Relaxed structures from a DFT study of an adlayer of NH2 on Al/Co-terminated CoAl(110)

They can include metastable forms and reference structures, such as a clean host or a free molecule. Learned potentials proposed many of the starting structures, and made any amorphous part.

A slab (Al32Co32H16N8), relaxed in rev-vdW-DF2 with the first 32 atoms held:
88
Lattice="9.8332 0 0 -3.2777 9.2708 0 0 0 22.5" pbc="T T F"
Al 0 0 6
Co 2.458 0 6
Al 4.917 0 6
Co 7.375 0 6
Co -0.819 2.318 6
Al 1.639 2.318 6
Co 4.097 2.318 6
Al 6.555 2.318 6
Al -1.639 4.635 6
Co 0.819 4.635 6
Al 3.278 4.635 6
Co 5.736 4.635 6
Co -2.458 6.953 6
Al 0 6.953 6
Co 2.458 6.953 6
Al 4.917 6.953 6
Co 0.819 1.159 8.007
Al 3.278 1.159 8.007
Co 5.736 1.159 8.007
Al 8.194 1.159 8.007
Al 0 3.477 8.007
Co 2.458 3.477 8.007
Al 4.917 3.477 8.007
Co 7.375 3.477 8.007
Co -0.819 5.794 8.007
Al 1.639 5.794 8.007
Co 4.097 5.794 8.007
Al 6.555 5.794 8.007
Al -1.639 8.112 8.007
Co 0.819 8.112 8.007
Al 3.278 8.112 8.007
Co 5.736 8.112 8.007
Al 0.004 0.01 10.004
Al 4.921 0.01 10.004
Al 1.643 2.328 10.004
Co 4.098 2.311 10.02
Al 6.56 2.328 10.004
Co 9.015 2.311 10.02
Al -1.634 4.646 10.004
Co 0.821 4.629 10.02
Al 3.282 4.646 10.004
Co 5.737 4.629 10.02
Co 2.459 6.947 10.02
Co 7.376 6.947 10.02
Al 0.004 6.964 10.004
Al 4.921 6.963 10.004
Co -0.818 9.265 10.02
Co 4.098 9.264 10.02
Co 0.744 1.289 11.916
Co 5.661 1.287 11.915
Co 2.383 3.605 11.915
Co 7.3 3.606 11.916
Co -0.895 5.923 11.915
Co 4.022 5.924 11.916
Co 0.744 8.241 11.916
Co 5.66 8.24 11.915
Al 3.209 1.192 12.112
Al 8.127 1.192 12.111
Al -0.068 3.509 12.111
Al 4.85 3.508 12.109
Al 1.571 5.827 12.111
Al 6.487 5.828 12.113
Al -1.706 8.144 12.11
Al 3.209 8.145 12.111
N 1.923 1.208 13.58
N 6.841 1.207 13.577
N 3.566 3.525 13.576
N 8.481 3.526 13.58
N 0.285 5.842 13.578
N 5.201 5.844 13.581
N 1.925 8.162 13.58
N 6.842 8.16 13.577
H 1.707 2.036 14.139
H 6.626 2.038 14.132
H 3.351 4.359 14.127
H 8.261 4.356 14.135
H 0.071 6.672 14.133
H 4.982 6.672 14.139
H 1.707 8.991 14.136
H 6.627 8.992 14.13
H 1.849 0.38 14.18
H 6.765 0.381 14.179
H 3.49 2.702 14.181
H 8.406 2.7 14.181
H 0.208 5.015 14.178
H 5.127 5.016 14.18
H 1.851 7.335 14.181
H 6.766 7.335 14.18

A slab (Al32Co32H16N8), relaxed in rev-vdW-DF2 with the first 32 atoms held:
88
Lattice="9.8332 0 0 -3.2777 9.2708 0 0 0 22.5" pbc="T T F"
Al 0 0 6
Co 2.458 0 6
Al 4.917 0 6
Co 7.375 0 6
Co -0.819 2.318 6
Al 1.639 2.318 6
Co 4.097 2.318 6
Al 6.555 2.318 6
Al -1.639 4.635 6
Co 0.819 4.635 6
Al 3.278 4.635 6
Co 5.736 4.635 6
Co -2.458 6.953 6
Al 0 6.953 6
Co 2.458 6.953 6
Al 4.917 6.953 6
Co 0.819 1.159 8.007
Al 3.278 1.159 8.007
Co 5.736 1.159 8.007
Al 8.194 1.159 8.007
Al 0 3.477 8.007
Co 2.458 3.477 8.007
Al 4.917 3.477 8.007
Co 7.375 3.477 8.007
Co -0.819 5.794 8.007
Al 1.639 5.794 8.007
Co 4.097 5.794 8.007
Al 6.555 5.794 8.007
Al -1.639 8.112 8.007
Co 0.819 8.112 8.007
Al 3.278 8.112 8.007
Co 5.736 8.112 8.007
Al 0.01 0.015 9.986
Co 2.455 0.031 9.971
Al 4.932 0.007 10.003
Al 1.632 2.319 10.013
Co 4.124 2.291 10.028
Al 6.562 2.328 10.016
Co 8.982 2.335 10.029
Co 0.834 4.604 10.026
Al 3.289 4.627 9.998
Al 8.186 4.653 10.027
Al 0.004 6.949 9.999
Co 7.375 6.913 10.014
Co 2.427 6.962 10.022
Al 4.92 6.955 10.018
Co 4.125 9.253 10.017
Co 5.72 4.666 10.059
Co 2.496 3.506 11.94
Co 4.116 5.812 11.922
Al -1.624 8.141 11.889
Co 0.87 8.174 11.933
Co 5.767 8.159 11.919
Co 0.865 1.165 11.973
Co 5.791 1.195 11.955
Co 7.385 3.552 11.967
Al 1.613 5.763 12.038
Co -0.827 5.881 11.961
Al 3.268 1.147 12.055
Al 8.205 1.131 12.073
Al -0.028 3.462 12.061
Al 4.915 3.478 12.081
Al 3.296 8.069 12.081
Al 6.547 5.891 12.522
N 3.787 0.039 13.595
N 6.984 1.169 13.612
N 0.444 2.343 13.6
N 3.671 3.473 13.613
N 0.413 5.835 13.597
N 3.483 6.832 13.617
N 7.014 4.412 13.74
N 6.344 7.466 13.73
H 2.614 6.574 14.102
H -2.629 7.84 14.148
H 4.623 0.223 14.159
H 6.984 0.348 14.231
H -0.296 2.004 14.226
H 6.892 2.017 14.181
H 1.287 2.515 14.155
H 3.66 2.646 14.224
H 3.546 4.312 14.186
H 0.383 5.015 14.216
H 0.277 6.678 14.162
H -0.267 9.054 14.219
H 6.244 4.09 14.34
H 7.835 4.571 14.333
H 4.227 6.789 14.317
H 5.616 7.678 14.422

A slab (Al32Co32H18N9), relaxed in rev-vdW-DF2 with the first 32 atoms held:
91
Lattice="9.8332 0 0 -3.2777 9.2708 0 0 0 22.5" pbc="T T F"
Al 0 0 6
Co 2.458 0 6
Al 4.917 0 6
Co 7.375 0 6
Co -0.819 2.318 6
Al 1.639 2.318 6
Co 4.097 2.318 6
Al 6.555 2.318 6
Al -1.639 4.635 6
Co 0.819 4.635 6
Al 3.278 4.635 6
Co 5.736 4.635 6
Co -2.458 6.953 6
Al 0 6.953 6
Co 2.458 6.953 6
Al 4.917 6.953 6
Co 0.819 1.159 8.007
Al 3.278 1.159 8.007
Co 5.736 1.159 8.007
Al 8.194 1.159 8.007
Al 0 3.477 8.007
Co 2.458 3.477 8.007
Al 4.917 3.477 8.007
Co 7.375 3.477 8.007
Co -0.819 5.794 8.007
Al 1.639 5.794 8.007
Co 4.097 5.794 8.007
Al 6.555 5.794 8.007
Al -1.639 8.112 8.007
Co 0.819 8.112 8.007
Al 3.278 8.112 8.007
Co 5.736 8.112 8.007
Al 0.011 0 9.982
Co 2.459 0.01 10.024
Al 4.913 0.026 9.995
Al 1.662 2.327 10
Co 8.994 2.327 10.042
Co 0.826 4.624 9.996
Al 3.281 4.641 9.983
Co -2.448 6.935 9.995
Al -0.012 6.958 9.983
Co 2.414 6.972 9.991
Al 4.901 6.968 9.984
Co 4.11 9.268 10.014
Co 4.106 2.287 10.061
Al 6.567 2.333 10.057
Co 5.72 4.63 10.065
Al 8.189 4.635 10.056
Co 0.805 1.232 11.889
Co 2.46 3.606 11.909
Co -0.819 5.92 11.934
Co 4.059 5.887 11.914
Co 0.796 8.204 11.911
Co 5.733 8.181 11.893
Co 5.721 1.21 11.964
Al 0.05 3.495 12.03
Al 1.589 5.824 12.028
Al 6.502 5.869 11.996
Al 3.229 8.127 12.002
Al 8.173 1.148 12.079
Al 4.887 3.443 12.073
Al -1.705 8.116 12.064
Co 7.393 3.624 12.214
Al 3.22 1.16 12.351
N 6.915 1.05 13.61
N 1.711 1.408 13.641
N -0.985 3.281 13.626
N 3.679 3.714 13.585
N 6.625 4.898 13.645
N 0.415 5.912 13.578
N 3.662 7.017 13.568
N 6.851 8.073 13.588
N 0.7 9.043 13.665
H 1.556 2.32 14.074
H 8.906 2.374 14.104
H 3.532 4.602 14.074
H 5.779 4.608 14.148
H 0.364 6.771 14.13
H 4.502 7.18 14.133
H 4.841 0.022 14.153
H 6.925 0.183 14.163
H 6.763 1.839 14.244
H 0.447 5.101 14.205
H 2.88 6.767 14.187
H 6.787 7.224 14.161
H 6.611 8.88 14.17
H 3.603 2.951 14.271
H 7.356 5.098 14.335
H 1.555 0.685 14.353
H -1.111 3.992 14.351
H -0.004 8.791 14.368

A slab (Al32Co32H18N9), relaxed in rev-vdW-DF2 with the first 32 atoms held:
91
Lattice="9.8332 0 0 -3.2777 9.2708 0 0 0 22.5" pbc="T T F"
Al 0 0 6
Co 2.458 0 6
Al 4.917 0 6
Co 7.375 0 6
Co -0.819 2.318 6
Al 1.639 2.318 6
Co 4.097 2.318 6
Al 6.555 2.318 6
Al -1.639 4.635 6
Co 0.819 4.635 6
Al 3.278 4.635 6
Co 5.736 4.635 6
Co -2.458 6.953 6
Al 0 6.953 6
Co 2.458 6.953 6
Al 4.917 6.953 6
Co 0.819 1.159 8.007
Al 3.278 1.159 8.007
Co 5.736 1.159 8.007
Al 8.194 1.159 8.007
Al 0 3.477 8.007
Co 2.458 3.477 8.007
Al 4.917 3.477 8.007
Co 7.375 3.477 8.007
Co -0.819 5.794 8.007
Al 1.639 5.794 8.007
Co 4.097 5.794 8.007
Al 6.555 5.794 8.007
Al -1.639 8.112 8.007
Co 0.819 8.112 8.007
Al 3.278 8.112 8.007
Co 5.736 8.112 8.007
Al 4.922 0.01 9.969
Co -0.802 2.304 10.001
Al 1.636 2.328 9.984
Co 4.067 2.333 9.988
Al 6.551 2.322 9.985
Al -1.627 4.64 9.974
Co 0.816 4.636 9.986
Co 5.737 4.641 10.03
Al 3.287 4.658 9.997
Co 2.478 6.932 10.042
Al -0.001 6.97 9.991
Co -0.815 9.268 9.999
Al 9.829 0.003 10.062
Al 4.914 6.944 10.115
Co 7.335 6.965 10.062
Co 4.089 9.247 10.074
Co 5.707 1.208 11.909
Co 0.832 1.307 11.942
Co 2.424 3.621 11.907
Co 7.39 3.553 11.879
Co -0.885 5.865 11.878
Co 0.818 8.269 11.887
Al 3.223 1.211 12.034
Al 8.143 1.246 12.004
Al 4.936 3.419 11.99
Al 1.488 5.852 12.027
Al -1.571 8.137 12.046
Al -0.037 3.498 12.097
Al 6.512 5.779 12.087
Al 3.272 8.031 12.063
Co 5.763 8.294 12.24
Co 3.944 5.63 12.257
N 2.038 8.29 13.544
N 2.081 1.329 13.6
N 5.293 2.311 13.585
N 8.467 3.454 13.589
N 2.916 4.473 13.578
N 0.279 5.872 13.573
N -2.614 7.982 13.636
N 8.253 0.279 13.661
N 5.42 5.745 13.681
H 1.977 2.2 14.125
H 0.086 6.739 14.08
H 7.237 7.074 14.113
H 1.923 9.159 14.073
H 4.122 9.254 14.146
H 2.096 0.534 14.247
H 4.53 1.987 14.195
H 6.13 2.48 14.151
H 8.401 2.605 14.162
H 3.606 4.038 14.205
H 8.21 4.258 14.169
H 2.213 4.917 14.181
H 0.114 5.077 14.201
H 1.963 7.497 14.193
H 5.401 4.904 14.269
H 5.233 6.558 14.273
H 8.971 0.469 14.368
H -2.694 8.708 14.353

A slab (Al32Co32H18N9), relaxed in rev-vdW-DF2 with the first 32 atoms held:
91
Lattice="9.8332 0 0 -3.2777 9.2708 0 0 0 22.5" pbc="T T F"
Al 0 0 6
Co 2.458 0 6
Al 4.917 0 6
Co 7.375 0 6
Co -0.819 2.318 6
Al 1.639 2.318 6
Co 4.097 2.318 6
Al 6.555 2.318 6
Al -1.639 4.635 6
Co 0.819 4.635 6
Al 3.278 4.635 6
Co 5.736 4.635 6
Co -2.458 6.953 6
Al 0 6.953 6
Co 2.458 6.953 6
Al 4.917 6.953 6
Co 0.819 1.159 8.007
Al 3.278 1.159 8.007
Co 5.736 1.159 8.007
Al 8.194 1.159 8.007
Al 0 3.477 8.007
Co 2.458 3.477 8.007
Al 4.917 3.477 8.007
Co 7.375 3.477 8.007
Co -0.819 5.794 8.007
Al 1.639 5.794 8.007
Co 4.097 5.794 8.007
Al 6.555 5.794 8.007
Al -1.639 8.112 8.007
Co 0.819 8.112 8.007
Al 3.278 8.112 8.007
Co 5.736 8.112 8.007
Co 2.482 0.012 9.935
Al 4.916 0.013 9.952
Al 9.83 0.002 9.959
Al 1.649 2.33 9.978
Co 4.123 2.334 10.05
Co 0.799 4.646 10.021
Al 3.294 4.649 9.987
Al 0.005 6.948 10.022
Co 7.377 6.914 10.014
Co 2.446 6.962 9.992
Al 4.93 6.955 10.003
Co 4.079 9.268 9.995
Al 6.546 2.316 10.088
Co 9.003 2.311 10.062
Co 5.737 4.601 10.114
Al 8.188 4.621 10.119
Co 0.844 1.169 11.864
Co 2.423 3.587 11.885
Co 4.161 5.812 11.914
Al -1.571 8.151 11.862
Co 5.881 8.162 11.905
Co 0.851 8.277 11.919
Co 5.627 0.982 11.986
Al 8.113 1.069 12.048
Al 3.188 1.219 12.022
Al 1.635 5.831 11.998
Al 3.329 8.036 11.999
Al 0.07 3.45 12.062
Al 6.534 5.828 12.117
Co 7.462 3.35 12.2
Co -0.82 5.9 12.172
Al 4.846 3.469 12.351
N 1.608 9.208 13.543
N 8.734 0.007 13.559
N 1.951 1.069 13.575
N 3.296 3.636 13.629
N 0.647 5.886 13.63
N 3.657 6.898 13.573
N -0.907 3.201 13.678
N 6.177 3.379 13.715
N 7.603 6.072 13.698
H 1.938 0.212 14.143
H 9.585 0.233 14.081
H 2.875 6.539 14.137
H 4.221 0.405 14.172
H 1.688 1.865 14.166
H 8.905 2.296 14.158
H 3.284 4.514 14.153
H 0.617 5.064 14.245
H 0.487 6.736 14.176
H -2.276 6.989 14.151
H 4.493 6.955 14.159
H 2.261 8.699 14.152
H 4.753 8.911 14.211
H 6.271 2.516 14.257
H 3.247 2.863 14.301
H -1.102 3.917 14.383
H 6.229 4.178 14.358
H 7.782 5.383 14.436

A slab (Al32Co32H18N9), relaxed in rev-vdW-DF2 with the first 32 atoms held:
91
Lattice="9.8332 0 0 -3.2777 9.2708 0 0 0 22.5" pbc="T T F"
Al 0 0 6
Co 2.458 0 6
Al 4.917 0 6
Co 7.375 0 6
Co -0.819 2.318 6
Al 1.639 2.318 6
Co 4.097 2.318 6
Al 6.555 2.318 6
Al -1.639 4.635 6
Co 0.819 4.635 6
Al 3.278 4.635 6
Co 5.736 4.635 6
Co -2.458 6.953 6
Al 0 6.953 6
Co 2.458 6.953 6
Al 4.917 6.953 6
Co 0.819 1.159 8.007
Al 3.278 1.159 8.007
Co 5.736 1.159 8.007
Al 8.194 1.159 8.007
Al 0 3.477 8.007
Co 2.458 3.477 8.007
Al 4.917 3.477 8.007
Co 7.375 3.477 8.007
Co -0.819 5.794 8.007
Al 1.639 5.794 8.007
Co 4.097 5.794 8.007
Al 6.555 5.794 8.007
Al -1.639 8.112 8.007
Co 0.819 8.112 8.007
Al 3.278 8.112 8.007
Co 5.736 8.112 8.007
Al 0.003 0.005 9.98
Al 4.904 0.02 9.994
Al 1.648 2.321 9.991
Co 4.117 2.315 10.016
Al 6.565 2.329 9.979
Co 9.001 2.325 9.991
Al -1.618 4.649 9.991
Co 0.841 4.623 10.027
Al 3.298 4.66 10.041
Co 5.708 4.655 10.03
Co -2.449 6.928 10.024
Al -0.014 6.925 10.043
Al 4.897 6.967 10.047
Co -0.855 9.265 10.011
Co 4.115 9.268 9.994
Co 2.429 6.957 10.071
Co 0.842 1.191 11.916
Co 5.76 1.268 11.912
Co 2.495 3.521 11.941
Co 7.398 3.582 11.897
Co 0.784 8.201 11.934
Co 5.753 8.251 11.922
Al 3.253 1.165 12.03
Al 0.05 3.404 12.009
Al 6.503 5.826 12.001
Al -1.659 8.064 12.037
Al 3.237 8.229 11.99
Al 8.156 1.197 12.058
Al 4.909 3.477 12.082
Al 1.604 5.753 12.057
Co -0.901 5.652 12.223
Co 4.072 5.98 12.205
N 8.038 4.389 13.542
N 3.675 0.055 13.604
N 6.943 1.231 13.604
N 0.431 2.275 13.598
N 3.627 3.399 13.616
N 5.487 5.652 13.625
N 0.541 6.021 13.648
N 3.321 7.274 13.636
N -2.848 8.261 13.571
H -1.089 3.942 14.143
H 5.377 4.769 14.139
H 0.366 6.918 14.112
H 2.472 6.976 14.126
H -2.896 9.132 14.107
H 4.518 0.218 14.166
H 6.863 0.414 14.221
H -0.324 1.939 14.212
H 6.816 2.087 14.153
H 1.26 2.468 14.166
H 3.617 2.533 14.17
H 3.416 4.186 14.238
H 7.375 4.865 14.162
H 7.003 7.47 14.226
H -0.382 9.073 14.224
H 5.398 6.411 14.302
H 4.045 7.482 14.331
H 0.505 5.275 14.354

A slab (Al32Co32H20N10), relaxed in rev-vdW-DF2 with the first 32 atoms held:
94
Lattice="9.8332 0 0 -3.2777 9.2708 0 0 0 22.5" pbc="T T F"
Al 0 0 6
Co 2.458 0 6
Al 4.917 0 6
Co 7.375 0 6
Co -0.819 2.318 6
Al 1.639 2.318 6
Co 4.097 2.318 6
Al 6.555 2.318 6
Al -1.639 4.635 6
Co 0.819 4.635 6
Al 3.278 4.635 6
Co 5.736 4.635 6
Co -2.458 6.953 6
Al 0 6.953 6
Co 2.458 6.953 6
Al 4.917 6.953 6
Co 0.819 1.159 8.007
Al 3.278 1.159 8.007
Co 5.736 1.159 8.007
Al 8.194 1.159 8.007
Al 0 3.477 8.007
Co 2.458 3.477 8.007
Al 4.917 3.477 8.007
Co 7.375 3.477 8.007
Co -0.819 5.794 8.007
Al 1.639 5.794 8.007
Co 4.097 5.794 8.007
Al 6.555 5.794 8.007
Al -1.639 8.112 8.007
Co 0.819 8.112 8.007
Al 3.278 8.112 8.007
Co 5.736 8.112 8.007
Al 0.024 0.028 9.958
Co 2.465 0.012 9.984
Al 4.924 0.001 10.018
Al 1.614 2.29 9.958
Co 4.112 2.319 10.023
Al 6.548 2.316 10.018
Co 9.007 2.305 9.984
Co 0.8 4.634 10.011
Co 5.727 4.648 10.043
Al -1.64 4.658 10.023
Al 0.001 6.931 10.023
Co 2.467 6.94 10.043
Co -2.439 6.954 10.011
Co 4.082 9.269 10.023
Al 3.278 4.628 10.05
Al 4.917 6.96 10.05
Co 2.282 3.329 11.889
Co 7.347 3.535 11.914
Co 0.847 8.054 11.914
Co 5.912 8.259 11.889
Al 3.324 1.157 11.973
Al 8.148 1.161 11.973
Al -0.091 3.437 11.971
Al 4.926 3.499 12.04
Al 1.652 5.704 12.042
Al 6.542 5.884 12.043
Al 3.268 8.09 12.04
Al -1.548 8.152 11.971
Co 0.82 1.159 12.135
Co 5.736 1.159 12.086
Co -0.819 5.794 12.147
Co 4.097 5.794 12.137
N 1.666 2.404 13.513
N 8.617 3.356 13.55
N -0.423 8.233 13.55
N 6.529 9.184 13.513
N 7.099 1.001 13.603
N 4.374 1.316 13.603
N 4.537 4.437 13.658
N 0.708 5.583 13.683
N 7.486 6.006 13.684
N 3.658 7.152 13.658
H 6.958 0.129 14.126
H 9.107 0.361 14.119
H 2.366 1.958 14.119
H 4.515 2.189 14.127
H 8.546 2.498 14.106
H 0.908 2.72 14.133
H -2.546 8.869 14.132
H -0.352 9.091 14.106
H 4.656 0.526 14.189
H 6.817 1.791 14.188
H -1.151 4.147 14.19
H 3.66 4.331 14.177
H 0.784 4.709 14.211
H -2.424 6.881 14.21
H 4.534 7.258 14.177
H -0.489 7.441 14.19
H 5.258 4.822 14.275
H 2.936 6.767 14.274
H 7.459 5.233 14.353
H 0.736 6.357 14.351

A slab (Al32Co32H20N10), relaxed in rev-vdW-DF2 with the first 32 atoms held:
94
Lattice="9.8332 0 0 -3.2777 9.2708 0 0 0 22.5" pbc="T T F"
Al 0 0 6
Co 2.458 0 6
Al 4.917 0 6
Co 7.375 0 6
Co -0.819 2.318 6
Al 1.639 2.318 6
Co 4.097 2.318 6
Al 6.555 2.318 6
Al -1.639 4.635 6
Co 0.819 4.635 6
Al 3.278 4.635 6
Co 5.736 4.635 6
Co -2.458 6.953 6
Al 0 6.953 6
Co 2.458 6.953 6
Al 4.917 6.953 6
Co 0.819 1.159 8.007
Al 3.278 1.159 8.007
Co 5.736 1.159 8.007
Al 8.194 1.159 8.007
Al 0 3.477 8.007
Co 2.458 3.477 8.007
Al 4.917 3.477 8.007
Co 7.375 3.477 8.007
Co -0.819 5.794 8.007
Al 1.639 5.794 8.007
Co 4.097 5.794 8.007
Al 6.555 5.794 8.007
Al -1.639 8.112 8.007
Co 0.819 8.112 8.007
Al 3.278 8.112 8.007
Co 5.736 8.112 8.007
Al -0.001 0.022 10.015
Al 4.952 0.002 9.985
Co 7.381 0.006 10.02
Co 4.09 2.317 10.029
Al 6.582 2.329 9.986
Al -1.641 4.646 9.986
Co 0.815 4.612 10.045
Co 5.71 4.662 9.984
Al -0.005 6.948 9.972
Co 2.47 6.936 9.983
Al 4.908 6.984 9.999
Co 7.338 6.972 9.993
Co -0.786 9.254 10.007
Al 1.652 2.329 10.055
Co 9.004 2.286 10.139
Al 3.269 4.634 10.051
Co 5.861 1.203 11.914
Co 7.394 3.564 11.892
Co -0.782 5.818 11.885
Co 0.86 8.139 11.863
Co 0.917 1.15 11.956
Al 4.969 3.464 11.963
Al 1.612 5.819 11.994
Al 6.505 5.839 12.04
Co 4.126 5.904 11.96
Al -1.653 8.076 12.008
Co 5.743 8.212 11.971
Al 3.359 1.116 12.057
Al -0.016 3.45 12.145
Al 3.246 8.104 12.079
Co 2.5 3.561 12.162
Al 8.289 1.252 12.891
N 6.906 4.635 13.544
N -1.16 7 13.55
N 2.131 1.005 13.593
N 3.986 3.286 13.564
N 1.702 4.807 13.611
N 1.899 8.024 13.588
N 6.554 1.357 13.762
N 5.647 8.921 13.816
N -0.533 2.67 13.933
N 4.232 6.021 13.929
H 4.026 2.441 14.139
H 3.981 4.15 14.142
H 6.136 4.324 14.149
H 0.875 4.517 14.139
H 7.727 4.817 14.126
H -0.301 7.17 14.079
H 1.764 7.171 14.147
H 2.137 0.144 14.155
H 2.068 1.81 14.225
H 6.34 2.249 14.216
H -1.903 6.727 14.205
H 1.628 8.826 14.161
H 2.481 4.986 14.258
H 5.182 6.188 14.279
H 3.682 6.788 14.335
H 6.551 9.003 14.288
H 6.366 0.606 14.435
H 5.022 8.394 14.434
H 0.176 2.235 14.534
H 8.639 3.165 14.542

A slab (Al32Co32H20N10), relaxed in rev-vdW-DF2 with the first 32 atoms held:
94
Lattice="9.8332 0 0 -3.2777 9.2708 0 0 0 22.5" pbc="T T F"
Al 0 0 6
Co 2.458 0 6
Al 4.917 0 6
Co 7.375 0 6
Co -0.819 2.318 6
Al 1.639 2.318 6
Co 4.097 2.318 6
Al 6.555 2.318 6
Al -1.639 4.635 6
Co 0.819 4.635 6
Al 3.278 4.635 6
Co 5.736 4.635 6
Co -2.458 6.953 6
Al 0 6.953 6
Co 2.458 6.953 6
Al 4.917 6.953 6
Co 0.819 1.159 8.007
Al 3.278 1.159 8.007
Co 5.736 1.159 8.007
Al 8.194 1.159 8.007
Al 0 3.477 8.007
Co 2.458 3.477 8.007
Al 4.917 3.477 8.007
Co 7.375 3.477 8.007
Co -0.819 5.794 8.007
Al 1.639 5.794 8.007
Co 4.097 5.794 8.007
Al 6.555 5.794 8.007
Al -1.639 8.112 8.007
Co 0.819 8.112 8.007
Al 3.278 8.112 8.007
Co 5.736 8.112 8.007
Al 0.019 0.016 9.972
Co 2.457 0.015 9.995
Al 4.923 0.008 10.025
Co 7.363 0.004 10.034
Al 1.607 2.286 9.957
Co 4.106 2.321 10.034
Al 6.543 2.329 10.03
Co 9 2.301 9.992
Co 0.824 4.615 9.976
Al 3.282 4.627 10.048
Al -1.646 4.656 9.986
Co -2.449 6.945 10.027
Co 2.473 6.949 10.044
Al 0.013 6.95 9.976
Co 5.725 4.66 10.055
Al 4.932 6.949 10.078
Co 2.245 3.328 11.888
Co 7.328 3.634 11.906
Co -0.777 5.839 11.892
Co 0.829 8.054 11.908
Co 5.897 8.246 11.922
Al 3.305 1.158 11.979
Al 8.138 1.193 11.992
Al -0.127 3.473 11.983
Al 1.645 5.695 12.025
Al -1.571 8.137 11.995
Co 5.723 1.165 12.095
Al 4.938 3.519 12.051
Co 4.065 5.794 12.126
Al 3.268 8.098 12.053
Co 0.787 1.185 12.153
Al 6.632 5.923 12.438
N 1.618 2.424 13.523
N 8.535 3.509 13.537
N 6.499 9.208 13.519
N 7.086 1.041 13.613
N 4.347 1.308 13.602
N 4.398 4.4 13.638
N 0.591 5.647 13.602
N -0.472 8.224 13.574
N 3.599 7.133 13.662
H 6.963 0.169 14.142
H 9.094 0.403 14.131
H 2.312 1.97 14.133
H 4.478 2.182 14.126
H 0.88 2.779 14.146
H 3.491 4.257 14.091
H -1.384 4.368 14.084
H -2.589 8.847 14.128
H -0.425 9.07 14.15
H 4.606 0.513 14.191
H 6.784 1.827 14.194
H 8.403 2.698 14.151
H 0.581 4.797 14.17
H 0.637 6.451 14.229
H 2.848 6.752 14.246
H 4.47 7.143 14.204
H -0.679 7.427 14.183
H 5.057 4.889 14.263
N 6.712 6.044 14.347
H 6.712 6.948 14.821
H 7.059 5.342 15.002

A slab (Al32Co32H20N10), relaxed in rev-vdW-DF2 with the first 32 atoms held:
94
Lattice="9.8332 0 0 -3.2777 9.2708 0 0 0 22.5" pbc="T T F"
Al 0 0 6
Co 2.458 0 6
Al 4.917 0 6
Co 7.375 0 6
Co -0.819 2.318 6
Al 1.639 2.318 6
Co 4.097 2.318 6
Al 6.555 2.318 6
Al -1.639 4.635 6
Co 0.819 4.635 6
Al 3.278 4.635 6
Co 5.736 4.635 6
Co -2.458 6.953 6
Al 0 6.953 6
Co 2.458 6.953 6
Al 4.917 6.953 6
Co 0.819 1.159 8.007
Al 3.278 1.159 8.007
Co 5.736 1.159 8.007
Al 8.194 1.159 8.007
Al 0 3.477 8.007
Co 2.458 3.477 8.007
Al 4.917 3.477 8.007
Co 7.375 3.477 8.007
Co -0.819 5.794 8.007
Al 1.639 5.794 8.007
Co 4.097 5.794 8.007
Al 6.555 5.794 8.007
Al -1.639 8.112 8.007
Co 0.819 8.112 8.007
Al 3.278 8.112 8.007
Co 5.736 8.112 8.007
Co 4.076 2.316 10.033
Al 6.563 2.317 9.964
Co 0.824 4.621 10.02
Al 3.273 4.633 10.047
Co 5.712 4.645 9.971
Al 8.183 4.659 9.968
Co 2.479 6.941 9.979
Co -2.463 6.973 10.033
Al 0 6.973 9.972
Al 4.929 6.96 9.979
Al 1.653 9.27 9.986
Co 4.122 9.25 9.991
Al 0.019 0.016 10.056
Co -0.81 2.317 10.053
Al 1.645 2.323 10.107
Co -0.851 9.255 10.114
Co 5.757 1.235 11.871
Co 7.385 3.539 11.856
Co -0.783 5.859 11.865
Co 0.856 8.152 11.887
Al 8.168 1.13 12.027
Al 4.952 3.487 11.978
Al -0.056 3.559 12.045
Al 1.619 5.842 11.962
Al 6.53 5.756 12.032
Co 4.164 5.897 11.951
Al 3.268 8.117 12.045
Co 5.696 8.154 11.953
Al 3.349 1.134 12.056
Co 0.857 1.265 12.207
Co 2.534 3.586 12.187
Al -1.733 8.071 12.321
N 6.952 1.284 13.545
N 0.012 2.465 13.637
N 4.02 3.285 13.616
N 6.972 4.551 13.558
N 1.78 4.875 13.581
N -0.868 6.803 13.596
N 2.009 8.084 13.562
N 2.309 0.913 13.653
N 6.588 8.247 13.687
N 4.28 6.074 13.907
H 0.034 7.009 14.029
H 6.786 2.145 14.072
H 8.961 2.19 14.082
H 4.09 2.402 14.128
H 7.829 4.644 14.11
H 0.946 4.663 14.135
H 1.806 8.903 14.14
H 2.328 0.03 14.184
H 6.898 0.486 14.189
H 6.238 4.144 14.153
H 2.579 5.165 14.173
H 4.158 7.034 14.246
H 2.01 7.248 14.159
H 6.494 9.124 14.205
H 2.206 1.664 14.342
H 3.941 4.075 14.267
H 5.185 5.792 14.304
H -1.52 6.51 14.332
H 6.354 7.48 14.327
H 0.699 2.614 14.383
